Relaxed structures from a DFT study of these cases:
- an O vacancy with added S near the interface of amorphous Al2O3 on amorphous InGaZnO4
- an O vacancy near the interface of amorphous Al2O3 on amorphous InGaZnO4

They can include metastable forms and reference structures, such as a clean host or a free molecule. Learned potentials proposed many of the starting structures, and made any amorphous part.

A periodic cell (Al52Ga20In20O157SZn20, charge +2), relaxed in HSE06:
270
Lattice="11 0 0 0 11 0 0 0 25.6374" pbc="T T T"
O 7.55 9.442 0.242
O 0.247 9.89 0.233
Ga 8.293 3.757 0.313
In 2.57 3.92 0.485
Zn 6.926 0.232 0.596
Zn 3.53 0.559 0.65
O 5.65 7.19 0.661
In 9.387 9.037 1.04
Ga 5.692 5.306 1.064
O 8.956 5.326 1.113
In 3.524 7.427 1.082
O 1.364 7.684 1.139
O 5.874 3.217 1.17
In 10.924 6.112 1.175
O 3.837 5.332 1.327
O 9.07 2.665 1.611
Zn 10.982 2.883 1.614
O 3.304 9.837 1.58
O 0.408 0.955 1.706
O 3.044 2.186 1.669
Zn 1.433 9.604 1.805
O 0.91 4.46 2.238
O 5.876 0.292 2.327
O 8.82 10.526 2.483
Ga 5.867 2.113 2.559
O 9.672 7.541 2.563
O 6.363 5.578 2.861
Ga 10.377 0.285 3.034
Zn 8.432 5.819 2.979
O 4.208 7.65 3.112
In 4.302 9.789 3.355
Ga 2.892 2.066 3.462
Zn 8.886 2.884 3.513
O 0.446 9.745 3.511
O 4.648 2.71 3.844
O 1.087 6.745 3.8
O 7.188 2.067 3.886
Zn 4.934 4.708 3.926
Ga 1.361 4.882 3.995
Ga 10.768 7.997 3.986
In 7.339 10.846 4.036
O 9.333 4.573 4.249
O 3.11 0.386 4.273
In 5.989 7.266 4.332
O 6.017 9.309 4.317
O 10.132 1.463 4.407
Zn 2.875 7.154 4.432
O 1.698 2.975 4.474
O 3.198 5.188 4.621
Zn 1.599 10.258 5.05
O 7.874 6.858 5.051
O 2.974 8.918 5.262
Ga 5.873 2.506 5.403
O 6.214 4.291 5.492
O 8.533 10.082 5.572
Zn 0.026 3.028 5.715
O 6.18 0.721 5.786
O 10.623 8.158 5.806
O 0.827 4.887 5.875
Zn 4.123 0.48 5.96
In 8.295 4.906 5.999
O 5.005 6.901 6.189
In 9.664 0.607 6.34
In 2.73 3.936 6.383
O 4.2 2.344 6.509
In 8.615 8.181 6.575
O 0.568 10.749 6.6
O 9.337 2.736 6.705
Zn 0.239 6.491 6.712
In 3.813 8.296 7.091
O 1.267 2.642 7.337
Zn 5.612 5.441 7.375
O 9.386 6.274 7.371
O 4.465 10.307 7.402
O 1.717 7.574 7.625
Ga 0.75 9.212 7.698
In 6.576 10.781 7.676
O 7.34 4.481 7.848
O 7.116 8.775 7.906
O 3.997 4.467 7.952
O 8.557 0.455 8.119
Zn 1.599 0.937 8.297
Ga 4.543 2.71 8.422
O 6.184 1.809 8.515
In 8.14 2.603 8.501
O 10.196 9.02 8.686
O 2.032 10.109 8.701
Zn 8.448 5.601 9.016
In 0.232 3.259 9.059
O 4.016 8.409 9.237
Ga 3.836 10.391 9.239
O 3.429 1.409 9.316
O 5.892 6.227 9.311
O 0.071 1.251 9.52
Zn 2.278 7.346 9.547
O 9.396 3.894 9.643
In 6.2 8.24 9.707
O 5.718 10.401 9.851
In 9.596 10.938 9.928
O 1.883 3.813 10.053
Ga 10.09 7.864 10.175
O 4.819 3.382 10.269
O 8.401 7.065 10.289
Ga 4.855 5.194 10.394
O 0.58 6.823 10.428
Zn 6.241 1.276 10.501
O 8.195 1.485 10.532
O 3.298 6.257 10.839
Ga 3.146 2.69 10.924
O 9.839 9.373 11.296
In 1.409 5.141 11.644
S 2.903 10.493 11.629
O 2.342 1.035 11.843
In 9.18 2.785 11.81
Zn 7.717 6.259 11.995
O 5.676 8.508 12.023
O 5.546 5.777 12.114
Ga 4.354 7.181 12.105
O 5.369 1.315 12.215
O 10.974 3.642 12.246
O 3.02 3.846 12.392
O 8.149 4.49 12.425
Zn 5.133 10.42 12.432
O 10.136 1.048 12.799
Ga 0.918 1.232 13.127
Ga 9.761 8.971 13.083
O 8.235 7.821 13.163
O 3.237 7.63 13.409
O 0.48 8.242 13.448
Zn 4.327 4.553 13.511
Ga 2.124 9.185 13.486
O 0.8 5.54 13.635
Ga 6.031 2.008 13.744
O 7.873 2.176 13.795
Ga 6.655 8.448 13.813
O 5.951 3.794 14.121
Al 0.094 3.983 14.055
Al 7.797 4.077 14.097
O 6.269 10.217 14.096
O 1.365 10.765 14.122
O 1.086 2.551 14.32
Al 0.619 6.92 14.64
O 9.465 9.916 14.597
In 9.324 1.02 14.84
O 9.478 3.881 14.842
O 7.465 5.619 15.025
O 4.123 5.73 15.22
O 5.708 7.635 15.23
O 3.068 9.266 15.17
Al 3.64 7.553 15.341
O 5.336 1.45 15.404
O 10.172 7.19 15.583
O 1.985 6.8 15.699
Al 6.186 10.933 15.726
O 3.107 3.44 15.828
Al 5.82 5.698 15.803
Al 1.932 10.446 15.832
Al 9.831 8.942 16.034
Al 1.424 2.546 16.096
O 0.688 4.282 16.081
Al 2.444 5.074 16.078
Al 8.604 6.489 16.104
O 7.83 0.297 16.253
O 2.276 1.042 16.363
O 10.539 1.896 16.408
Al 4.606 2.768 16.445
O 8.19 8.258 16.376
O 0.417 9.653 16.459
Al 9.824 3.582 16.667
O 5.725 4.14 16.793
O 5.512 9.744 16.816
Al 6.517 8.231 16.969
O 8.061 2.802 17.222
O 8.914 5.13 17.208
O 6.668 6.41 17.346
O 3.943 7.661 17.292
Al 7.272 4.312 17.633
O 2.689 10.156 17.699
Al 7.898 1.156 17.8
O 2.509 5.236 17.846
Al 4.163 9.309 17.864
O 4.294 1.961 17.962
O 1.525 2.606 18.082
Al 2.627 1.089 18.192
Al 0.94 9.576 18.174
Al 2.729 6.883 18.364
O 10.305 3.512 18.496
O 1.366 7.938 18.601
O 6.477 0.538 18.655
Al 10.888 1.812 18.71
Al 1.151 4.328 18.651
O 6.729 8.494 18.738
O 10.191 9.095 18.671
O 9.329 0.828 18.771
O 0.869 0.23 18.866
O 0.102 5.748 18.906
Al 9.446 5.042 19.229
Al 7.194 6.778 19.164
O 7.447 4.741 19.336
O 8.929 6.822 19.337
Al 10.677 7.431 19.32
Al 5.117 1.514 19.495
O 4.531 9.347 19.639
Al 9.462 10.325 19.699
Al 6.364 9.969 19.814
O 3.335 0.887 19.901
O 3.466 6.739 19.962
O 1.878 4.261 20.352
O 5.944 6.388 20.366
O 0.446 1.935 20.484
O 5.984 2.802 20.473
O 7.971 10.193 20.53
Al 0.955 0.212 20.758
Al 6.142 4.622 20.801
Al 4.841 7.766 20.758
O 5.558 0.353 20.892
O 2.038 9.761 20.858
O 9.766 4.7 20.956
O 0.088 7.467 21.04
Al 3.736 10.464 20.957
Al 2.95 5.485 21.08
O 10.416 10.408 21.126
Al 1.306 3.025 21.492
O 6.187 8.789 21.464
O 4.372 4.575 21.655
Al 6.595 1.66 21.83
Al 0.052 5.776 21.833
Al 1.646 8.172 21.788
O 3.601 8.257 22.016
O 1.824 6.29 22.17
Al 7.578 9.62 22.151
O 8.257 2.348 22.262
O 7.176 4.856 22.311
Al 8.858 4.203 22.4
O 2.686 2.461 22.513
O 0.987 0.47 22.562
O 0.451 4.001 22.653
O 3.85 10.937 22.759
Al 4.141 3.364 22.924
Al 10.593 10.239 22.898
O 6.975 0.102 23.02
O 9.042 9.072 23.007
O 5.604 2.394 23.137
O 9.769 5.927 23.102
Al 2.46 0.859 23.311
O 0.751 8.853 23.288
O 5.019 6.456 23.62
Al 4.123 7.915 23.646
Al 6.565 5.761 23.71
Al 5.332 10.832 23.727
Al 9.26 7.453 23.765
Al 8.705 1.732 23.872
O 9.984 0.531 24.2
O 9.312 3.541 24.217
O 7.564 7.16 24.206
Al 0.093 3.935 24.338
O 5.337 9.132 24.255
O 4.057 3.462 24.695
O 2.809 8.021 24.789
O 2.132 0.526 24.965
Al 5.718 2.642 25.015
Al 1.022 8.37 25.011
O 6.686 4.616 25.105
O 5.186 0.809 25.224
O 7.499 1.951 25.174
O 10.252 7.637 25.234
Al 6.52 8.207 25.197
O 0.587 2.572 25.338
O 0.989 5.122 25.259
Al 0.427 0.733 25.484

A periodic cell (Al52Ga20In20O157SZn20, charge +1, net moment 1 μB), relaxed in HSE06:
270
Lattice="11 0 0 0 11 0 0 0 25.6374" pbc="T T T"
O 7.581 9.469 0.218
O 0.267 9.913 0.227
Ga 8.31 3.768 0.3
In 2.595 3.961 0.482
O 5.697 7.2 0.632
Zn 6.941 0.241 0.653
Zn 3.555 0.552 0.667
In 9.411 9.076 1.04
Ga 5.695 5.318 1.058
O 8.987 5.337 1.083
In 3.581 7.52 1.059
O 1.396 7.715 1.12
O 5.855 3.237 1.163
In 10.959 6.139 1.151
O 3.844 5.4 1.294
O 3.079 2.219 1.627
O 9.097 2.688 1.597
Zn 0.005 2.897 1.608
O 3.344 9.822 1.587
O 0.409 0.967 1.72
Zn 1.466 9.649 1.81
O 0.93 4.482 2.183
O 5.832 0.297 2.329
O 8.8 10.589 2.449
O 9.663 7.55 2.525
Ga 5.813 2.122 2.552
O 6.382 5.579 2.849
Zn 8.448 5.819 2.933
Ga 10.364 0.304 3.057
O 4.29 7.704 3.069
Ga 2.86 2.031 3.42
Zn 8.855 2.875 3.494
O 0.403 9.734 3.471
In 4.276 9.882 3.461
O 1.055 6.712 3.732
O 7.161 2.086 3.811
O 4.61 2.687 3.868
Zn 4.984 4.693 3.949
Ga 1.354 4.867 3.966
Ga 10.754 7.992 3.953
O 2.941 0.372 4.147
In 7.372 10.917 4.092
O 9.32 4.554 4.252
Zn 2.878 7.12 4.254
In 6.02 7.335 4.266
O 1.653 3.002 4.353
O 6.026 9.39 4.407
O 10.111 1.466 4.46
O 3.21 5.185 4.579
O 7.903 6.898 4.976
Zn 1.611 10.214 4.985
O 2.952 8.842 5.109
O 8.742 10.061 5.45
Ga 5.732 2.425 5.468
O 6.163 4.238 5.515
Zn 0.147 2.934 5.65
O 10.648 8.133 5.762
O 6.596 0.896 5.915
O 0.859 4.88 5.889
In 8.249 5 5.932
O 5.054 6.849 6.103
In 9.755 0.538 6.431
In 2.8 4.049 6.385
In 8.65 8.225 6.526
O 4.167 2.353 6.576
Zn 0.264 6.506 6.69
O 0.784 10.741 6.661
In 3.857 8.304 6.897
Zn 2.771 0.933 7.045
O 9.754 2.596 7.029
O 1.523 2.522 7.179
Zn 5.645 5.383 7.316
O 9.381 6.3 7.341
O 4.182 10.403 7.254
O 1.733 7.628 7.564
In 6.392 10.81 7.617
O 7.049 8.798 7.732
O 7.435 4.407 7.762
Ga 0.776 9.242 7.771
O 4.013 4.504 8.047
O 8.451 0.411 8.108
In 8.104 2.544 8.497
Ga 4.436 2.687 8.525
O 6.1 1.865 8.645
O 10.12 9.034 8.613
In 0.227 3.03 8.761
Zn 8.549 5.503 8.98
O 4.178 8.334 9.001
O 3.34 1.159 9.084
Ga 3.899 10.237 9.141
O 5.934 6.112 9.234
O 1.935 9.768 9.157
Zn 2.252 7.584 9.525
In 6.283 8.137 9.55
O 10.926 1.149 9.594
O 9.443 3.802 9.627
O 5.765 10.339 9.728
In 9.375 10.886 9.926
Zn 1.631 0.509 9.991
O 1.657 3.87 10.002
Ga 9.999 7.89 10.114
Ga 4.676 5.23 10.219
O 8.328 7.054 10.2
O 4.51 3.379 10.352
O 0.504 6.911 10.381
Zn 6.173 1.206 10.529
O 8.121 1.471 10.565
O 3.259 6.416 10.732
Ga 2.86 2.991 11.151
O 9.764 9.356 11.283
In 1.149 5.283 11.579
O 2.156 1.358 11.694
In 9.215 2.8 11.727
S 3.163 10.065 11.676
Zn 7.603 6.225 11.927
O 5.487 5.757 11.981
Ga 4.348 7.219 12.047
O 5.764 8.456 12.054
O 5.399 1.258 12.263
O 10.97 3.636 12.27
O 8.162 4.49 12.405
O 2.835 4.232 12.482
Zn 5.223 10.378 12.568
O 10.129 1.061 12.814
Ga 0.933 1.257 13.095
Ga 9.755 8.941 13.083
O 8.271 7.746 13.16
O 3.281 7.531 13.448
Zn 4.361 4.697 13.45
O 0.48 8.249 13.475
Ga 2.15 9.118 13.496
O 0.577 5.606 13.613
Ga 6.032 2.037 13.755
O 7.86 2.192 13.835
Ga 6.701 8.381 13.832
O 5.931 3.832 14.084
Al 0.086 3.986 14.062
Al 7.819 4.074 14.082
O 1.442 10.772 14.058
O 6.354 10.159 14.153
O 1.071 2.546 14.338
O 9.466 9.911 14.587
Al 0.586 6.928 14.682
In 9.342 1.035 14.826
O 9.48 3.856 14.865
O 7.483 5.603 15.037
O 5.72 7.601 15.247
O 3.065 9.229 15.179
O 4.138 5.706 15.277
Al 3.653 7.517 15.34
O 5.366 1.437 15.413
O 1.988 6.764 15.685
O 10.176 7.217 15.664
Al 6.235 10.926 15.749
O 3.116 3.415 15.845
Al 5.837 5.665 15.813
Al 1.938 10.452 15.786
Al 1.432 2.54 16.1
O 0.706 4.282 16.087
Al 2.469 5.054 16.087
Al 8.602 6.493 16.129
Al 9.815 8.97 16.052
O 7.876 0.29 16.275
O 2.283 1.031 16.358
O 10.555 1.888 16.443
Al 4.617 2.749 16.449
O 8.165 8.267 16.363
O 0.422 9.68 16.437
Al 9.836 3.576 16.675
O 5.75 4.109 16.798
O 5.52 9.741 16.819
Al 6.5 8.212 16.965
O 8.083 2.798 17.247
O 8.929 5.126 17.221
O 3.957 7.656 17.298
O 6.69 6.388 17.353
Al 7.29 4.304 17.645
O 2.702 10.156 17.698
Al 7.922 1.154 17.814
O 2.528 5.231 17.854
Al 4.17 9.307 17.862
O 4.306 1.94 17.964
O 1.547 2.601 18.085
Al 0.956 9.582 18.147
Al 2.638 1.075 18.189
Al 2.739 6.88 18.364
O 10.329 3.516 18.503
Al 1.165 4.323 18.65
O 1.376 7.942 18.58
O 10.198 9.098 18.643
O 6.493 0.531 18.653
Al 10.905 1.809 18.692
O 6.731 8.48 18.734
O 9.346 0.832 18.788
O 0.881 0.226 18.859
O 0.122 5.75 18.905
Al 9.466 5.045 19.225
Al 7.209 6.772 19.166
O 7.464 4.74 19.346
O 8.945 6.826 19.328
Al 10.694 7.435 19.305
Al 5.127 1.502 19.497
O 4.545 9.346 19.635
Al 9.483 10.322 19.695
Al 6.378 9.961 19.808
O 3.345 0.877 19.907
O 3.476 6.743 19.961
O 1.893 4.262 20.352
O 5.954 6.383 20.362
O 0.465 1.935 20.475
O 5.996 2.798 20.467
O 7.989 10.18 20.519
Al 0.975 0.215 20.751
Al 6.155 4.619 20.803
Al 4.858 7.765 20.752
O 5.575 0.347 20.89
O 2.049 9.76 20.853
O 9.778 4.707 20.953
O 0.104 7.472 21.026
Al 3.748 10.451 20.966
Al 2.963 5.485 21.077
O 10.437 10.409 21.121
Al 1.321 3.022 21.489
O 6.208 8.785 21.455
O 4.385 4.571 21.645
Al 6.611 1.659 21.826
Al 0.068 5.781 21.827
Al 1.657 8.18 21.784
O 3.621 8.281 22.001
Al 7.593 9.622 22.146
O 1.841 6.3 22.163
O 8.269 2.351 22.254
O 7.189 4.859 22.309
Al 8.872 4.207 22.398
O 2.701 2.464 22.51
O 1.008 0.476 22.556
O 0.465 4.006 22.642
O 3.868 10.943 22.763
Al 4.157 3.365 22.919
Al 10.608 10.251 22.896
O 6.996 0.11 23.009
O 9.061 9.082 22.997
O 5.615 2.388 23.131
O 9.788 5.94 23.094
Al 2.477 0.864 23.317
O 0.764 8.863 23.28
O 5.038 6.472 23.581
Al 4.152 7.936 23.628
Al 6.581 5.774 23.706
Al 5.356 10.852 23.731
Al 9.286 7.466 23.76
Al 8.712 1.737 23.871
O 9.996 0.54 24.189
O 9.325 3.55 24.198
O 7.587 7.173 24.184
O 5.37 9.146 24.239
Al 0.11 3.94 24.328
O 4.076 3.487 24.681
O 2.836 8.06 24.762
O 2.149 0.534 24.971
Al 5.726 2.651 25.019
Al 1.047 8.397 25.01
O 6.703 4.629 25.098
O 5.206 0.82 25.225
O 7.511 1.969 25.175
O 1.009 5.137 25.224
O 10.274 7.663 25.225
Al 6.56 8.229 25.182
O 0.588 2.575 25.325
Al 0.442 0.748 25.491

A periodic cell (Al52Ga20In20O157SZn20), relaxed in HSE06:
270
Lattice="11 0 0 0 11 0 0 0 25.6374" pbc="T T T"
O 7.575 9.461 0.213
O 0.266 9.904 0.211
Ga 8.303 3.759 0.294
In 2.581 3.953 0.471
Zn 6.931 0.234 0.647
O 5.694 7.189 0.63
Zn 3.552 0.548 0.668
In 9.407 9.07 1.035
Ga 5.683 5.306 1.059
O 8.973 5.331 1.079
In 3.573 7.512 1.053
O 1.387 7.705 1.114
O 5.834 3.228 1.159
In 10.948 6.131 1.158
O 3.831 5.394 1.275
O 3.065 2.219 1.621
O 9.089 2.682 1.59
Zn 10.996 2.884 1.603
O 3.341 9.803 1.563
O 0.395 0.954 1.708
Zn 1.463 9.646 1.802
O 0.917 4.47 2.181
O 5.812 0.287 2.311
O 8.794 10.578 2.44
O 9.655 7.54 2.519
Ga 5.806 2.111 2.55
O 6.37 5.564 2.846
Zn 8.437 5.809 2.935
Ga 10.359 0.291 3.054
O 4.285 7.691 3.058
Ga 2.85 2.028 3.416
In 4.27 9.869 3.44
Zn 8.853 2.862 3.494
O 0.399 9.723 3.461
O 1.052 6.703 3.713
O 7.164 2.058 3.789
O 4.603 2.667 3.868
Ga 10.751 7.981 3.947
Zn 4.985 4.677 3.967
Ga 1.344 4.856 3.965
O 2.919 0.35 4.088
In 7.368 10.909 4.091
O 9.307 4.546 4.247
Zn 2.875 7.105 4.25
In 6.013 7.325 4.261
O 10.105 1.457 4.449
O 1.639 2.989 4.353
O 6.021 9.382 4.389
O 3.201 5.169 4.564
O 7.896 6.887 4.967
Zn 1.612 10.215 4.982
O 2.949 8.836 5.089
O 8.736 10.053 5.443
Ga 5.699 2.406 5.49
O 6.164 4.208 5.51
Zn 0.137 2.934 5.668
O 10.632 8.117 5.749
O 6.591 0.888 5.913
O 0.85 4.88 5.877
In 8.239 4.99 5.933
O 5.044 6.834 6.086
In 9.743 0.534 6.427
In 2.787 4.032 6.382
In 8.645 8.216 6.527
O 4.14 2.326 6.577
O 0.768 10.736 6.643
Zn 0.263 6.504 6.701
In 3.856 8.307 6.88
O 9.733 2.587 7.018
Zn 2.736 0.929 7.119
O 1.498 2.52 7.187
Zn 5.63 5.394 7.347
O 9.377 6.291 7.339
O 4.171 10.408 7.251
O 1.717 7.641 7.555
In 6.38 10.801 7.619
O 7.047 8.786 7.73
O 7.422 4.419 7.763
Ga 0.766 9.256 7.779
O 4.002 4.492 8.009
O 8.444 0.407 8.106
In 8.089 2.541 8.479
Ga 4.424 2.701 8.548
O 6.091 1.874 8.646
O 10.106 9.04 8.613
In 0.244 3 8.815
O 4.198 8.319 8.949
Zn 8.545 5.501 8.987
O 3.348 1.161 9.107
O 1.934 9.789 9.134
Ga 3.897 10.225 9.147
O 5.924 6.107 9.256
Zn 2.263 7.619 9.524
O 10.98 1.1 9.599
O 9.422 3.777 9.61
In 6.291 8.135 9.57
O 5.769 10.338 9.709
In 9.389 10.893 9.922
O 1.667 3.93 9.978
Ga 9.985 7.903 10.124
Zn 1.683 0.451 10.155
O 8.325 7.051 10.203
Ga 4.681 5.27 10.306
O 4.505 3.417 10.36
O 0.502 6.955 10.386
Zn 6.162 1.188 10.528
O 8.114 1.456 10.569
O 3.224 6.42 10.728
Ga 2.84 3.038 11.157
O 9.754 9.365 11.3
In 1.217 5.365 11.574
S 3.239 9.65 11.582
O 2.125 1.468 11.721
In 9.18 2.825 11.701
Zn 7.541 6.257 11.943
O 5.438 5.873 12.001
Ga 4.274 7.422 11.995
O 5.904 8.445 12.034
O 10.922 3.741 12.164
O 5.382 1.235 12.26
O 8.127 4.508 12.406
O 2.838 4.282 12.488
Zn 5.166 10.356 12.544
O 10.147 1.164 12.849
Ga 0.971 1.309 13.127
Ga 9.769 8.917 13.097
O 8.311 7.714 13.217
Zn 4.354 4.838 13.441
O 3.29 7.445 13.519
O 0.496 8.248 13.501
Ga 2.176 9.12 13.476
Ga 5.991 2.064 13.736
O 0.622 5.596 13.666
Ga 6.715 8.385 13.819
O 7.829 2.218 13.861
Al 0.004 3.997 13.91
O 1.454 10.788 14.04
O 5.896 3.86 14.056
Al 7.793 4.085 14.085
O 6.326 10.158 14.142
O 1.035 2.653 14.358
O 9.469 9.919 14.584
Al 0.612 6.934 14.713
In 9.323 1.044 14.822
O 9.497 3.911 14.861
O 7.471 5.594 15.059
O 3.055 9.232 15.182
O 4.135 5.703 15.342
O 5.731 7.604 15.254
O 5.345 1.447 15.402
Al 3.651 7.513 15.35
O 10.184 7.219 15.675
Al 6.217 10.933 15.726
Al 5.833 5.671 15.84
O 1.983 6.761 15.754
Al 1.921 10.458 15.766
O 3.087 3.412 15.874
Al 1.396 2.552 16.129
Al 2.495 5.059 16.141
Al 8.613 6.488 16.121
Al 9.809 8.972 16.051
O 7.859 0.286 16.267
O 2.248 1.035 16.354
O 10.534 1.893 16.415
Al 4.601 2.748 16.449
O 0.716 4.281 16.405
O 8.167 8.258 16.372
O 0.417 9.683 16.436
Al 9.849 3.585 16.688
O 5.746 4.096 16.803
O 5.519 9.757 16.82
Al 6.492 8.216 16.958
O 8.076 2.791 17.236
O 8.915 5.124 17.23
O 3.967 7.679 17.31
O 6.668 6.39 17.371
Al 7.286 4.291 17.646
O 2.695 10.168 17.707
Al 7.918 1.149 17.807
O 2.601 5.237 17.904
Al 4.171 9.328 17.862
O 4.296 1.923 17.959
O 1.528 2.554 18.137
Al 0.949 9.579 18.145
Al 2.625 1.064 18.191
Al 2.75 6.898 18.368
O 10.282 3.487 18.538
Al 1.126 4.335 18.509
O 1.373 7.944 18.586
O 10.185 9.084 18.634
O 6.492 0.533 18.661
O 6.729 8.488 18.733
O 9.337 0.819 18.789
Al 10.895 1.806 18.751
O 0.856 0.202 18.89
O 0.093 5.752 18.862
Al 9.454 5.036 19.228
Al 7.197 6.775 19.162
O 7.449 4.728 19.349
O 8.929 6.819 19.349
Al 10.682 7.424 19.295
Al 5.118 1.495 19.495
O 4.545 9.352 19.639
Al 9.482 10.308 19.693
Al 6.378 9.963 19.806
O 3.343 0.868 19.913
O 3.469 6.768 19.975
O 1.842 4.28 20.313
O 5.947 6.384 20.363
O 0.437 1.906 20.521
O 5.982 2.794 20.464
O 7.987 10.176 20.522
Al 0.962 0.19 20.771
Al 6.144 4.617 20.791
Al 4.854 7.766 20.756
O 5.575 0.345 20.896
O 2.046 9.746 20.86
O 9.771 4.703 20.956
Al 2.94 5.473 21.039
O 0.106 7.452 21.015
Al 3.742 10.442 20.97
O 10.425 10.38 21.13
Al 1.313 3.042 21.457
O 6.205 8.782 21.462
O 4.364 4.564 21.623
Al 6.599 1.658 21.82
Al 0.071 5.767 21.82
Al 1.657 8.161 21.778
O 3.623 8.291 22.008
Al 7.59 9.619 22.146
O 8.257 2.345 22.248
O 1.846 6.291 22.16
O 7.178 4.852 22.305
Al 8.861 4.2 22.392
O 2.684 2.456 22.489
O 1.002 0.43 22.578
O 0.47 4.006 22.638
O 3.863 10.944 22.765
Al 4.14 3.361 22.901
Al 10.599 10.225 22.903
O 6.995 0.107 23.015
O 9.049 9.069 23.005
O 5.604 2.391 23.123
O 9.79 5.93 23.095
Al 2.469 0.864 23.314
O 0.748 8.827 23.277
O 5.031 6.462 23.58
Al 4.147 7.927 23.628
Al 6.572 5.762 23.704
Al 5.35 10.843 23.729
Al 9.281 7.452 23.76
Al 8.696 1.724 23.863
O 9.98 0.529 24.189
O 9.314 3.542 24.189
O 7.581 7.158 24.184
O 5.364 9.137 24.242
Al 0.098 3.938 24.32
O 4.058 3.479 24.666
O 2.829 8.047 24.757
O 2.148 0.544 24.972
Al 5.713 2.65 25.011
Al 1.039 8.378 25.007
O 6.689 4.615 25.093
O 5.198 0.817 25.217
O 7.5 1.965 25.171
O 0.994 5.133 25.224
O 10.261 7.652 25.23
Al 6.556 8.217 25.18
O 0.574 2.571 25.316
Al 0.435 0.742 25.48
